Relaxed structures from a DFT study of the fcc Rh(111) / 14.2 O atoms per nm² / fcc Rh(111) junction

They can include metastable forms and reference structures, such as a clean host or a free molecule. Learned potentials proposed many of the starting structures, and made any amorphous part.

One of the parted halves (O3Rh44), relaxed in r2SCAN with the first 18 atoms held:
47
Lattice="8.0627 0 0 -4.0313 6.9825 0 0 0 35" pbc="T T F"
Rh 0 1.553 25.078
Rh 2.688 1.553 25.078
Rh 5.375 1.553 25.078
Rh -1.344 3.881 25.078
Rh 1.344 3.881 25.078
Rh 4.032 3.881 25.078
Rh -2.687 6.208 25.078
Rh 0 6.208 25.078
Rh 2.688 6.208 25.078
Rh 0 0.002 27.272
Rh 2.688 0.002 27.272
Rh 5.375 0.002 27.272
Rh -1.344 2.329 27.272
Rh 1.344 2.329 27.272
Rh 4.032 2.329 27.272
Rh -2.687 4.657 27.272
Rh 0 4.657 27.272
Rh 2.688 4.657 27.272
O 2.817 3.013 17.312
O 1.328 5.593 17.309
O 6.673 2.303 17.51
Rh 1.339 3.884 18.424
Rh -0.024 1.509 18.514
Rh 2.654 1.489 18.515
Rh -1.396 3.882 18.513
Rh 4.063 3.878 18.51
Rh -0.072 6.212 18.516
Rh 2.697 6.241 18.51
Rh -2.703 6.201 18.6
Rh 2.695 0.006 20.725
Rh 5.365 0.023 20.714
Rh 8.037 0.017 20.698
Rh 1.34 2.34 20.704
Rh 4.044 2.309 20.712
Rh 6.698 2.317 20.724
Rh 0.007 4.647 20.706
Rh 5.375 4.625 20.698
Rh 2.692 4.659 20.738
Rh 1.349 0.781 22.938
Rh 4.024 0.771 22.89
Rh 6.727 0.774 22.892
Rh 0.011 3.111 22.897
Rh 2.688 3.107 22.899
Rh 5.378 3.11 22.891
Rh -1.338 5.433 22.938
Rh 1.345 5.431 22.899
Rh 4.044 5.438 22.892
